Relaxed structures from a DFT study of an adlayer of atomic P on Si-terminated CoSi2(111)

They can include metastable forms and reference structures, such as a clean host or a free molecule. Learned potentials proposed many of the starting structures, and made any amorphous part.

A slab (Co36P12Si72), relaxed in rev-vdW-DF2 with the first 54 atoms held:
120
Lattice="11.3475 0 0 -5.6737 9.8272 0 0 0 27.5" pbc="T T F"
Si 0 2.184 6
Si 3.783 2.184 6
Si 7.565 2.184 6
Si -1.891 5.46 6
Si 1.891 5.46 6
Si 5.674 5.46 6
Si -3.782 8.735 6
Si 0 8.735 6
Si 3.783 8.735 6
Co 1.891 1.092 6.772
Co 5.674 1.092 6.772
Co 9.456 1.092 6.772
Co 0 4.368 6.772
Co 3.783 4.368 6.772
Co 7.565 4.368 6.772
Co -1.891 7.643 6.772
Co 1.891 7.643 6.772
Co 5.674 7.643 6.772
Si 0 0 7.544
Si 3.783 0 7.544
Si 7.565 0 7.544
Si -1.891 3.276 7.544
Si 1.891 3.276 7.544
Si 5.674 3.276 7.544
Si -3.783 6.552 7.544
Si 0 6.552 7.544
Si 3.783 6.552 7.544
Si 1.891 1.092 9.088
Si 5.674 1.092 9.088
Si 9.456 1.092 9.088
Si 0 4.368 9.088
Si 3.783 4.368 9.088
Si 7.565 4.368 9.088
Si -1.891 7.643 9.088
Si 1.891 7.643 9.088
Si 5.674 7.643 9.088
Co 0 0 9.861
Co 3.783 0 9.861
Co 7.565 0 9.861
Co -1.891 3.276 9.861
Co 1.891 3.276 9.861
Co 5.674 3.276 9.861
Co -3.783 6.552 9.861
Co 0 6.552 9.861
Co 3.783 6.552 9.861
Si 0 2.184 10.633
Si 3.783 2.184 10.633
Si 7.565 2.184 10.633
Si -1.891 5.46 10.633
Si 1.891 5.46 10.633
Si 5.674 5.46 10.633
Si -3.782 8.735 10.633
Si 0 8.735 10.633
Si 3.783 8.735 10.633
Si 7.575 0.001 12.185
Si -1.868 3.266 12.178
Si 1.9 3.263 12.181
Si 5.696 3.268 12.18
Si 0.008 6.541 12.178
Si 3.792 6.535 12.185
Si -3.76 6.554 12.18
Si -5.659 9.815 12.188
Si -1.871 9.823 12.181
Co 3.795 2.187 12.944
Co -1.879 5.45 12.941
Co 1.889 5.444 12.939
Co 5.7 5.452 12.946
Co 3.782 8.719 12.945
Co 0.016 2.172 12.955
Co 7.591 2.195 12.966
Co -3.756 8.735 12.969
Co 0.013 8.719 12.957
Si 1.914 1.097 13.733
Si 5.68 1.091 13.689
Si 9.469 1.079 13.723
Si 0.004 4.345 13.736
Si 3.797 4.365 13.714
Si -1.871 7.638 13.746
Si 1.889 7.628 13.739
Si 5.685 7.644 13.702
Si 7.579 4.369 13.755
Si 3.796 2.219 15.247
Si -1.877 5.448 15.193
Si 1.891 5.426 15.2
Si 5.711 5.488 15.22
Si 3.745 8.714 15.226
Si 0.014 2.129 15.251
Si 7.563 2.186 15.257
Si 0.013 8.741 15.264
Si -3.76 8.753 15.257
Co 5.676 1.1 16.009
Co 5.629 7.68 16.032
Co 9.449 1.008 16.07
Co 1.954 1.111 16.107
Co -0.039 4.293 16.111
Co 3.833 4.404 16.057
Co -1.881 7.606 16.123
Co 1.868 7.606 16.101
Co 7.594 4.411 16.177
Si 5.687 3.338 16.694
Si 0.033 6.483 16.742
Si 3.804 6.552 16.74
Si 0.025 0.006 16.808
Si 9.414 3.226 16.754
Si 1.891 3.358 16.804
Si -3.796 6.6 16.759
Si -1.823 9.777 16.774
Si 1.848 9.79 16.808
P 5.627 1.625 18.199
P 2.077 1.206 18.316
P 9.335 1.455 18.29
P -0.579 4.698 18.284
P 3.118 4.697 18.285
P 8.327 4.803 18.334
P 2.124 6.802 18.318
P -1.833 6.893 18.289
P 6.003 7.446 18.27
P 7.406 0.581 19.049
P 3.999 0.344 19.077
P -5.154 9.594 19.077

A slab (Co36P12Si72), relaxed in rev-vdW-DF2 with the first 54 atoms held:
120
Lattice="11.3475 0 0 -5.6737 9.8272 0 0 0 27.5" pbc="T T F"
Si 0 2.184 6
Si 3.783 2.184 6
Si 7.565 2.184 6
Si -1.891 5.46 6
Si 1.891 5.46 6
Si 5.674 5.46 6
Si -3.782 8.735 6
Si 0 8.735 6
Si 3.783 8.735 6
Co 1.891 1.092 6.772
Co 5.674 1.092 6.772
Co 9.456 1.092 6.772
Co 0 4.368 6.772
Co 3.783 4.368 6.772
Co 7.565 4.368 6.772
Co -1.891 7.643 6.772
Co 1.891 7.643 6.772
Co 5.674 7.643 6.772
Si 0 0 7.544
Si 3.783 0 7.544
Si 7.565 0 7.544
Si -1.891 3.276 7.544
Si 1.891 3.276 7.544
Si 5.674 3.276 7.544
Si -3.783 6.552 7.544
Si 0 6.552 7.544
Si 3.783 6.552 7.544
Si 1.891 1.092 9.088
Si 5.674 1.092 9.088
Si 9.456 1.092 9.088
Si 0 4.368 9.088
Si 3.783 4.368 9.088
Si 7.565 4.368 9.088
Si -1.891 7.643 9.088
Si 1.891 7.643 9.088
Si 5.674 7.643 9.088
Co 0 0 9.861
Co 3.783 0 9.861
Co 7.565 0 9.861
Co -1.891 3.276 9.861
Co 1.891 3.276 9.861
Co 5.674 3.276 9.861
Co -3.783 6.552 9.861
Co 0 6.552 9.861
Co 3.783 6.552 9.861
Si 0 2.184 10.633
Si 3.783 2.184 10.633
Si 7.565 2.184 10.633
Si -1.891 5.46 10.633
Si 1.891 5.46 10.633
Si 5.674 5.46 10.633
Si -3.782 8.735 10.633
Si 0 8.735 10.633
Si 3.783 8.735 10.633
Si 0.005 0.017 12.178
Si 3.784 0.002 12.172
Si 7.599 0.017 12.185
Si 1.903 3.263 12.175
Si 5.679 3.282 12.187
Si 9.45 3.264 12.176
Si -0.001 6.545 12.175
Si 3.795 6.544 12.186
Si -3.776 6.554 12.186
Co -0.002 2.196 12.942
Co -1.888 5.432 12.949
Co 1.883 5.444 12.935
Co 0.025 8.749 12.898
Co 3.787 2.167 12.964
Co 7.561 2.192 12.986
Co 5.696 5.471 12.981
Co 3.814 8.729 12.965
Co -3.797 8.753 12.957
Si -1.878 7.651 13.621
Si 1.885 1.111 13.737
Si 5.67 1.085 13.741
Si 9.456 1.091 13.725
Si 0.006 4.372 13.746
Si 3.782 4.362 13.692
Si 1.9 7.633 13.678
Si 7.575 4.365 13.777
Si 5.689 7.651 13.776
Si -0.033 2.22 15.192
Si -1.864 5.467 15.225
Si 1.889 5.468 15.226
Si 0.019 8.732 15.16
Si -3.781 8.785 15.238
Si 3.799 2.17 15.266
Si 7.515 2.202 15.289
Si 5.691 5.481 15.256
Si 3.796 8.716 15.26
Co -1.844 7.699 15.88
Co 3.831 4.397 16.01
Co 1.879 7.625 15.977
Co 5.666 1.019 16.123
Co 9.442 1.104 16.079
Co 1.847 1.186 16.119
Co 0.019 4.403 16.194
Co 7.55 4.4 16.207
Co 5.719 7.643 16.224
Si -3.66 6.619 16.616
Si 1.944 9.786 16.65
Si -0.011 0.019 16.679
Si 1.921 3.336 16.691
Si 9.446 3.289 16.679
Si -1.98 9.815 16.75
Si 5.649 3.209 16.79
Si -0.02 6.631 16.808
Si 3.742 6.573 16.756
P 3.561 4.28 18.233
P -1.952 7.158 18.167
P 5.688 0.224 18.346
P 1.097 1.472 18.312
P 10.01 1.463 18.266
P -0.101 3.582 18.328
P 1.358 8.238 18.277
P 6.937 4.832 18.426
P 5.791 6.881 18.424
P -2.074 9.221 18.97
P 5.354 3.305 19.082
P 3.652 6.342 19.061

A slab (Co36P15Si72), relaxed in rev-vdW-DF2 with the first 54 atoms held:
123
Lattice="11.3475 0 0 -5.6737 9.8272 0 0 0 27.5" pbc="T T F"
Si 0 2.184 6
Si 3.783 2.184 6
Si 7.565 2.184 6
Si -1.891 5.46 6
Si 1.891 5.46 6
Si 5.674 5.46 6
Si -3.782 8.735 6
Si 0 8.735 6
Si 3.783 8.735 6
Co 1.891 1.092 6.772
Co 5.674 1.092 6.772
Co 9.456 1.092 6.772
Co 0 4.368 6.772
Co 3.783 4.368 6.772
Co 7.565 4.368 6.772
Co -1.891 7.643 6.772
Co 1.891 7.643 6.772
Co 5.674 7.643 6.772
Si 0 0 7.544
Si 3.783 0 7.544
Si 7.565 0 7.544
Si -1.891 3.276 7.544
Si 1.891 3.276 7.544
Si 5.674 3.276 7.544
Si -3.783 6.552 7.544
Si 0 6.552 7.544
Si 3.783 6.552 7.544
Si 1.891 1.092 9.088
Si 5.674 1.092 9.088
Si 9.456 1.092 9.088
Si 0 4.368 9.088
Si 3.783 4.368 9.088
Si 7.565 4.368 9.088
Si -1.891 7.643 9.088
Si 1.891 7.643 9.088
Si 5.674 7.643 9.088
Co 0 0 9.861
Co 3.783 0 9.861
Co 7.565 0 9.861
Co -1.891 3.276 9.861
Co 1.891 3.276 9.861
Co 5.674 3.276 9.861
Co -3.783 6.552 9.861
Co 0 6.552 9.861
Co 3.783 6.552 9.861
Si 0 2.184 10.633
Si 3.783 2.184 10.633
Si 7.565 2.184 10.633
Si -1.891 5.46 10.633
Si 1.891 5.46 10.633
Si 5.674 5.46 10.633
Si -3.782 8.735 10.633
Si 0 8.735 10.633
Si 3.783 8.735 10.633
Si -1.886 3.268 12.167
Si 1.914 3.28 12.177
Si 5.671 3.27 12.174
Si -3.775 6.554 12.181
Si 0.015 6.568 12.177
Si 3.794 6.55 12.178
Si -1.892 9.825 12.189
Si 1.887 9.821 12.175
Si 5.678 9.814 12.183
Co 0.024 2.178 12.921
Co 7.558 2.179 12.931
Co -1.865 5.462 12.918
Co 1.905 5.471 12.949
Co 3.793 2.183 12.982
Co 5.682 5.452 12.956
Co -3.783 8.729 12.995
Co 0.001 8.742 12.979
Co 3.779 8.723 12.96
Si 1.897 1.089 13.732
Si 5.683 1.095 13.741
Si 9.462 1.102 13.664
Si 0.009 4.355 13.686
Si 3.791 4.368 13.717
Si 7.586 4.36 13.679
Si -1.885 7.641 13.729
Si 5.672 7.637 13.729
Si 1.883 7.655 13.734
Si -0.009 2.168 15.187
Si 7.546 2.184 15.211
Si -1.87 5.444 15.168
Si 5.686 5.434 15.223
Si 1.871 5.479 15.191
Si 3.752 8.78 15.228
Si 3.816 2.175 15.263
Si -3.802 8.763 15.297
Si -0.043 8.769 15.274
Co 9.487 1.149 15.977
Co 7.625 4.352 16.003
Co 1.88 1.119 16.121
Co 0.024 4.349 16.08
Co 3.75 4.397 16.134
Co -1.908 7.622 16.094
Co 5.636 7.615 16.102
Co 5.664 1.118 16.16
Co 1.837 7.647 16.163
Si 1.892 3.275 16.52
Si -0.045 6.51 16.636
Si 7.528 6.515 16.603
Si 3.74 6.592 16.556
Si 7.602 0.038 16.691
Si 9.437 3.274 16.703
Si 5.746 3.351 16.742
Si 11.304 0.004 16.756
Si -1.909 9.782 16.8
P 8.886 1.077 18.259
P 0.095 4.126 18.328
P 3.686 4.431 18.317
P 8.157 5.058 18.296
P -1.893 6.929 18.307
P 1.893 1.406 18.368
P 5.53 1.355 18.405
P 1.756 7.472 18.401
P 5.258 7.518 18.377
P 4.987 9.654 18.998
P 3.691 0.325 19.104
P 5.564 3.487 19.1
P 0.127 6.15 19.272
P 1.959 3.393 19.373
P 3.537 6.438 19.372

A slab (Co36P15Si72), relaxed in rev-vdW-DF2 with the first 54 atoms held:
123
Lattice="11.3475 0 0 -5.6737 9.8272 0 0 0 27.5" pbc="T T F"
Si 0 2.184 6
Si 3.783 2.184 6
Si 7.565 2.184 6
Si -1.891 5.46 6
Si 1.891 5.46 6
Si 5.674 5.46 6
Si -3.782 8.735 6
Si 0 8.735 6
Si 3.783 8.735 6
Co 1.891 1.092 6.772
Co 5.674 1.092 6.772
Co 9.456 1.092 6.772
Co 0 4.368 6.772
Co 3.783 4.368 6.772
Co 7.565 4.368 6.772
Co -1.891 7.643 6.772
Co 1.891 7.643 6.772
Co 5.674 7.643 6.772
Si 0 0 7.544
Si 3.783 0 7.544
Si 7.565 0 7.544
Si -1.891 3.276 7.544
Si 1.891 3.276 7.544
Si 5.674 3.276 7.544
Si -3.783 6.552 7.544
Si 0 6.552 7.544
Si 3.783 6.552 7.544
Si 1.891 1.092 9.088
Si 5.674 1.092 9.088
Si 9.456 1.092 9.088
Si 0 4.368 9.088
Si 3.783 4.368 9.088
Si 7.565 4.368 9.088
Si -1.891 7.643 9.088
Si 1.891 7.643 9.088
Si 5.674 7.643 9.088
Co 0 0 9.861
Co 3.783 0 9.861
Co 7.565 0 9.861
Co -1.891 3.276 9.861
Co 1.891 3.276 9.861
Co 5.674 3.276 9.861
Co -3.783 6.552 9.861
Co 0 6.552 9.861
Co 3.783 6.552 9.861
Si 0 2.184 10.633
Si 3.783 2.184 10.633
Si 7.565 2.184 10.633
Si -1.891 5.46 10.633
Si 1.891 5.46 10.633
Si 5.674 5.46 10.633
Si -3.782 8.735 10.633
Si 0 8.735 10.633
Si 3.783 8.735 10.633
Si 0.012 -0.001 12.177
Si 3.782 0.001 12.179
Si 1.898 3.267 12.177
Si 5.673 3.272 12.183
Si 9.45 3.28 12.179
Si 3.79 6.548 12.171
Si -3.779 6.555 12.183
Si 0.011 6.556 12.17
Si 1.893 9.816 12.17
Co 0.002 2.184 12.938
Co 1.902 5.446 12.939
Co 3.801 8.734 12.939
Co 3.782 2.179 12.975
Co 7.556 2.162 12.957
Co -1.876 5.48 12.957
Co 5.674 5.46 12.97
Co -3.778 8.739 12.975
Co -0.006 8.739 12.954
Si 1.884 1.097 13.725
Si 5.674 1.082 13.733
Si 9.453 1.09 13.697
Si 0.001 4.373 13.696
Si 3.788 4.371 13.725
Si 7.58 4.36 13.665
Si -1.882 7.649 13.733
Si 1.893 7.643 13.651
Si 5.674 7.638 13.724
Si -0.036 2.206 15.191
Si 3.811 2.213 15.234
Si 1.88 5.488 15.198
Si -3.793 8.697 15.234
Si -0.001 8.737 15.238
Si 3.753 8.732 15.198
Si 7.534 2.145 15.254
Si 5.702 5.444 15.262
Si -1.872 5.507 15.254
Co 7.592 4.353 15.941
Co 1.865 7.66 15.992
Co 5.628 1.082 16.148
Co 9.479 1.087 16.074
Co 0.017 4.353 16.073
Co 3.777 4.369 16.14
Co 5.671 7.649 16.14
Co -1.905 7.689 16.148
Co 1.847 1.119 16.161
Si 1.894 3.31 16.543
Si 5.646 9.809 16.544
Si 3.732 0.03 16.565
Si 9.4 3.31 16.578
Si 3.782 6.553 16.587
Si 0.002 6.561 16.745
Si 1.885 9.822 16.745
Si 5.776 3.327 16.787
Si 7.572 6.439 16.787
P 2.365 7.37 18.17
P 9.674 0.967 18.348
P 1.754 1.172 18.336
P 0.216 4.243 18.348
P 5.327 0.997 18.398
P 3.623 4.223 18.397
P 5.721 7.854 18.396
P -1.982 7.992 18.398
P 0.522 6.335 19.044
P 2.341 9.485 19.044
P 5.434 3.117 19.088
P -3.764 6.838 19.088
P 0.092 0.036 19.392
P 3.491 0.168 19.386
P 1.906 3.18 19.392

A slab (Co36P15Si72), relaxed in rev-vdW-DF2 with the first 54 atoms held:
123
Lattice="11.3475 0 0 -5.6737 9.8272 0 0 0 27.5" pbc="T T F"
Si 0 2.184 6
Si 3.783 2.184 6
Si 7.565 2.184 6
Si -1.891 5.46 6
Si 1.891 5.46 6
Si 5.674 5.46 6
Si -3.782 8.735 6
Si 0 8.735 6
Si 3.783 8.735 6
Co 1.891 1.092 6.772
Co 5.674 1.092 6.772
Co 9.456 1.092 6.772
Co 0 4.368 6.772
Co 3.783 4.368 6.772
Co 7.565 4.368 6.772
Co -1.891 7.643 6.772
Co 1.891 7.643 6.772
Co 5.674 7.643 6.772
Si 0 0 7.544
Si 3.783 0 7.544
Si 7.565 0 7.544
Si -1.891 3.276 7.544
Si 1.891 3.276 7.544
Si 5.674 3.276 7.544
Si -3.783 6.552 7.544
Si 0 6.552 7.544
Si 3.783 6.552 7.544
Si 1.891 1.092 9.088
Si 5.674 1.092 9.088
Si 9.456 1.092 9.088
Si 0 4.368 9.088
Si 3.783 4.368 9.088
Si 7.565 4.368 9.088
Si -1.891 7.643 9.088
Si 1.891 7.643 9.088
Si 5.674 7.643 9.088
Co 0 0 9.861
Co 3.783 0 9.861
Co 7.565 0 9.861
Co -1.891 3.276 9.861
Co 1.891 3.276 9.861
Co 5.674 3.276 9.861
Co -3.783 6.552 9.861
Co 0 6.552 9.861
Co 3.783 6.552 9.861
Si 0 2.184 10.633
Si 3.783 2.184 10.633
Si 7.565 2.184 10.633
Si -1.891 5.46 10.633
Si 1.891 5.46 10.633
Si 5.674 5.46 10.633
Si -3.782 8.735 10.633
Si 0 8.735 10.633
Si 3.783 8.735 10.633
Si 1.887 3.267 12.185
Si 5.665 3.27 12.184
Si 9.456 3.273 12.171
Si 0.025 6.547 12.172
Si -3.765 6.552 12.173
Si 3.774 6.558 12.18
Si -5.664 9.826 12.182
Si -1.872 9.824 12.183
Si 1.901 9.812 12.175
Co 7.559 2.159 12.93
Co -1.858 5.466 12.93
Co 5.673 5.474 12.932
Co -3.766 8.729 12.949
Co -0.017 2.18 12.962
Co 3.778 2.181 12.985
Co 1.899 5.448 12.973
Co 0.028 8.72 12.954
Co 3.792 8.743 12.971
Si 7.579 4.363 13.624
Si 1.88 1.091 13.712
Si 5.673 1.081 13.721
Si 9.438 1.105 13.738
Si 0.006 4.364 13.731
Si 3.795 4.371 13.73
Si -1.872 7.638 13.716
Si 1.901 7.624 13.733
Si 5.688 7.647 13.717
Si -0.039 2.202 15.239
Si 7.523 2.174 15.213
Si -1.859 5.485 15.211
Si 5.715 5.47 15.199
Si -3.772 8.728 15.21
Si 0.011 8.692 15.223
Si 3.764 8.757 15.222
Si 3.769 2.221 15.274
Si 1.859 5.427 15.268
Co 7.552 4.358 15.889
Co 1.817 1.084 16.061
Co 5.656 1.063 16.083
Co -0.016 4.326 16.131
Co 3.814 4.401 16.11
Co -1.864 7.641 16.099
Co 5.7 7.68 16.131
Co 9.394 1.11 16.179
Co 1.939 7.603 16.154
Si 3.862 6.548 16.532
Si 3.714 0.032 16.558
Si 11.285 0.033 16.61
Si 5.733 3.245 16.724
Si 9.361 3.344 16.663
Si -3.721 6.509 16.688
Si 1.838 9.798 16.69
Si 1.942 3.258 16.767
Si -0.036 6.542 16.839
P 7.943 4.781 18.194
P 5.53 0.418 18.286
P 2.12 7.46 18.335
P -1.553 8.486 18.3
P 1.563 0.888 18.354
P 9.28 1.023 18.412
P 0.064 4.213 18.378
P 4.096 4.74 18.366
P 5.73 7.777 18.382
P 6.031 3.794 18.962
P 1.8 2.976 19.085
P 0.367 6.255 19.186
P 1.957 9.53 19.271
P 5.42 9.823 19.33
P 4.027 6.746 19.385

A slab (Co36P15Si72), relaxed in rev-vdW-DF2 with the first 54 atoms held:
123
Lattice="11.3475 0 0 -5.6737 9.8272 0 0 0 27.5" pbc="T T F"
Si 0 2.184 6
Si 3.783 2.184 6
Si 7.565 2.184 6
Si -1.891 5.46 6
Si 1.891 5.46 6
Si 5.674 5.46 6
Si -3.782 8.735 6
Si 0 8.735 6
Si 3.783 8.735 6
Co 1.891 1.092 6.772
Co 5.674 1.092 6.772
Co 9.456 1.092 6.772
Co 0 4.368 6.772
Co 3.783 4.368 6.772
Co 7.565 4.368 6.772
Co -1.891 7.643 6.772
Co 1.891 7.643 6.772
Co 5.674 7.643 6.772
Si 0 0 7.544
Si 3.783 0 7.544
Si 7.565 0 7.544
Si -1.891 3.276 7.544
Si 1.891 3.276 7.544
Si 5.674 3.276 7.544
Si -3.783 6.552 7.544
Si 0 6.552 7.544
Si 3.783 6.552 7.544
Si 1.891 1.092 9.088
Si 5.674 1.092 9.088
Si 9.456 1.092 9.088
Si 0 4.368 9.088
Si 3.783 4.368 9.088
Si 7.565 4.368 9.088
Si -1.891 7.643 9.088
Si 1.891 7.643 9.088
Si 5.674 7.643 9.088
Co 0 0 9.861
Co 3.783 0 9.861
Co 7.565 0 9.861
Co -1.891 3.276 9.861
Co 1.891 3.276 9.861
Co 5.674 3.276 9.861
Co -3.783 6.552 9.861
Co 0 6.552 9.861
Co 3.783 6.552 9.861
Si 0 2.184 10.633
Si 3.783 2.184 10.633
Si 7.565 2.184 10.633
Si -1.891 5.46 10.633
Si 1.891 5.46 10.633
Si 5.674 5.46 10.633
Si -3.782 8.735 10.633
Si 0 8.735 10.633
Si 3.783 8.735 10.633
Si -1.884 3.268 12.18
Si 1.898 3.273 12.174
Si 5.679 3.277 12.17
Si -3.764 6.544 12.172
Si 0.009 6.555 12.172
Si 3.783 6.556 12.172
Si -5.661 9.804 12.188
Si -1.888 9.807 12.175
Si 1.9 9.81 12.181
Co 0.013 2.164 12.943
Co 7.566 2.163 12.946
Co 5.684 5.482 12.948
Co 3.79 2.163 12.953
Co -1.867 5.461 12.951
Co 1.884 5.467 12.964
Co -3.769 8.707 12.972
Co 0.008 8.731 12.953
Co 3.79 8.729 12.978
Si 3.793 4.37 13.625
Si 1.903 1.071 13.706
Si 5.674 1.082 13.721
Si 9.46 1.091 13.718
Si 0.009 4.354 13.711
Si 7.565 4.37 13.651
Si -1.871 7.635 13.734
Si 1.891 7.643 13.73
Si 5.676 7.643 13.744
Si 0.038 2.176 15.201
Si 3.78 2.189 15.238
Si 7.517 2.208 15.208
Si -1.888 5.473 15.226
Si 0.009 8.73 15.224
Si 1.872 5.474 15.256
Si 5.65 5.514 15.254
Si -3.774 8.675 15.252
Si 3.756 8.704 15.25
Co 3.763 4.389 15.877
Co 7.519 4.398 15.97
Co 1.878 1.048 16.088
Co 5.667 1.08 16.137
Co 9.459 1.121 16.114
Co -0.014 4.294 16.099
Co 1.857 7.687 16.141
Co -1.831 7.629 16.169
Co 5.644 7.687 16.165
Si 9.404 3.298 16.55
Si -1.898 9.813 16.539
Si 11.32 0.03 16.609
Si 7.59 0.049 16.653
Si 1.995 3.288 16.718
Si 5.579 3.355 16.715
Si 0.044 6.447 16.732
Si 3.748 6.453 16.78
Si 7.553 6.545 16.767
P 7.916 4.119 18.148
P 9.578 1.328 18.335
P -0.081 3.97 18.334
P 1.766 0.915 18.373
P 5.901 1.098 18.401
P -1.597 7.327 18.445
P 1.764 7.912 18.368
P 5.489 7.886 18.402
P 1.877 3.067 19.024
P 6.034 3.241 19.014
P -3.408 6.177 19.057
P 3.632 6.877 19.1
P 0.179 6.113 19.175
P 11.208 0.111 19.343
P 7.77 0.195 19.267

A slab (Co36P18Si72), relaxed in rev-vdW-DF2 with the first 54 atoms held:
126
Lattice="11.3475 0 0 -5.6737 9.8272 0 0 0 27.5" pbc="T T F"
Si 0 2.184 6
Si 3.783 2.184 6
Si 7.565 2.184 6
Si -1.891 5.46 6
Si 1.891 5.46 6
Si 5.674 5.46 6
Si -3.782 8.735 6
Si 0 8.735 6
Si 3.783 8.735 6
Co 1.891 1.092 6.772
Co 5.674 1.092 6.772
Co 9.456 1.092 6.772
Co 0 4.368 6.772
Co 3.783 4.368 6.772
Co 7.565 4.368 6.772
Co -1.891 7.643 6.772
Co 1.891 7.643 6.772
Co 5.674 7.643 6.772
Si 0 0 7.544
Si 3.783 0 7.544
Si 7.565 0 7.544
Si -1.891 3.276 7.544
Si 1.891 3.276 7.544
Si 5.674 3.276 7.544
Si -3.783 6.552 7.544
Si 0 6.552 7.544
Si 3.783 6.552 7.544
Si 1.891 1.092 9.088
Si 5.674 1.092 9.088
Si 9.456 1.092 9.088
Si 0 4.368 9.088
Si 3.783 4.368 9.088
Si 7.565 4.368 9.088
Si -1.891 7.643 9.088
Si 1.891 7.643 9.088
Si 5.674 7.643 9.088
Co 0 0 9.861
Co 3.783 0 9.861
Co 7.565 0 9.861
Co -1.891 3.276 9.861
Co 1.891 3.276 9.861
Co 5.674 3.276 9.861
Co -3.783 6.552 9.861
Co 0 6.552 9.861
Co 3.783 6.552 9.861
Si 0 2.184 10.633
Si 3.783 2.184 10.633
Si 7.565 2.184 10.633
Si -1.891 5.46 10.633
Si 1.891 5.46 10.633
Si 5.674 5.46 10.633
Si -3.782 8.735 10.633
Si 0 8.735 10.633
Si 3.783 8.735 10.633
Si 3.779 0.002 12.18
Si 7.562 0.002 12.18
Si 11.344 0.002 12.18
Si 1.888 3.278 12.18
Si 5.671 3.278 12.18
Si 9.453 3.277 12.18
Si -0.003 6.553 12.18
Si 3.779 6.553 12.18
Si 7.562 6.553 12.18
Co 0 2.184 12.953
Co 3.783 2.184 12.952
Co 7.565 2.184 12.953
Co -1.891 5.46 12.953
Co 1.892 5.459 12.954
Co 5.674 5.459 12.954
Co -3.782 8.735 12.952
Co 0 8.735 12.953
Co 3.783 8.735 12.953
Si 1.891 1.092 13.71
Si 5.674 1.092 13.711
Si 9.456 1.092 13.71
Si 0 4.368 13.71
Si 3.783 4.367 13.711
Si 7.565 4.368 13.71
Si -1.891 7.643 13.711
Si 1.891 7.643 13.711
Si 5.673 7.643 13.711
Si -0.011 2.191 15.228
Si 3.77 2.191 15.228
Si 7.553 2.191 15.228
Si -1.903 5.468 15.229
Si 1.878 5.467 15.231
Si 5.661 5.467 15.23
Si -3.796 8.742 15.228
Si -0.013 8.743 15.229
Si 3.769 8.742 15.229
Co 1.877 1.1 16.077
Co 5.657 1.102 16.078
Co 9.441 1.101 16.077
Co -0.017 4.377 16.077
Co 3.767 4.375 16.078
Co 7.552 4.377 16.078
Co -1.908 7.653 16.078
Co 1.876 7.653 16.078
Co 5.657 7.653 16.078
Si 3.767 0.009 16.66
Si 7.548 0.01 16.662
Si 11.331 0.01 16.66
Si 1.873 3.285 16.662
Si 5.659 3.287 16.661
Si 9.44 3.284 16.658
Si -0.017 6.562 16.663
Si 3.765 6.559 16.663
Si 7.547 6.561 16.662
P 1.929 1.069 18.291
P 5.704 1.079 18.292
P 9.49 1.072 18.291
P 0.026 4.347 18.292
P 3.818 4.34 18.293
P 7.608 4.347 18.292
P -1.864 7.625 18.293
P 1.927 7.627 18.294
P 5.704 7.628 18.293
P 3.765 0.011 19.126
P 7.543 0.017 19.122
P 11.328 0.013 19.122
P 1.866 3.285 19.119
P 5.662 3.288 19.124
P 9.441 3.282 19.126
P -0.022 6.564 19.12
P 3.764 6.558 19.12
P 7.542 6.563 19.122
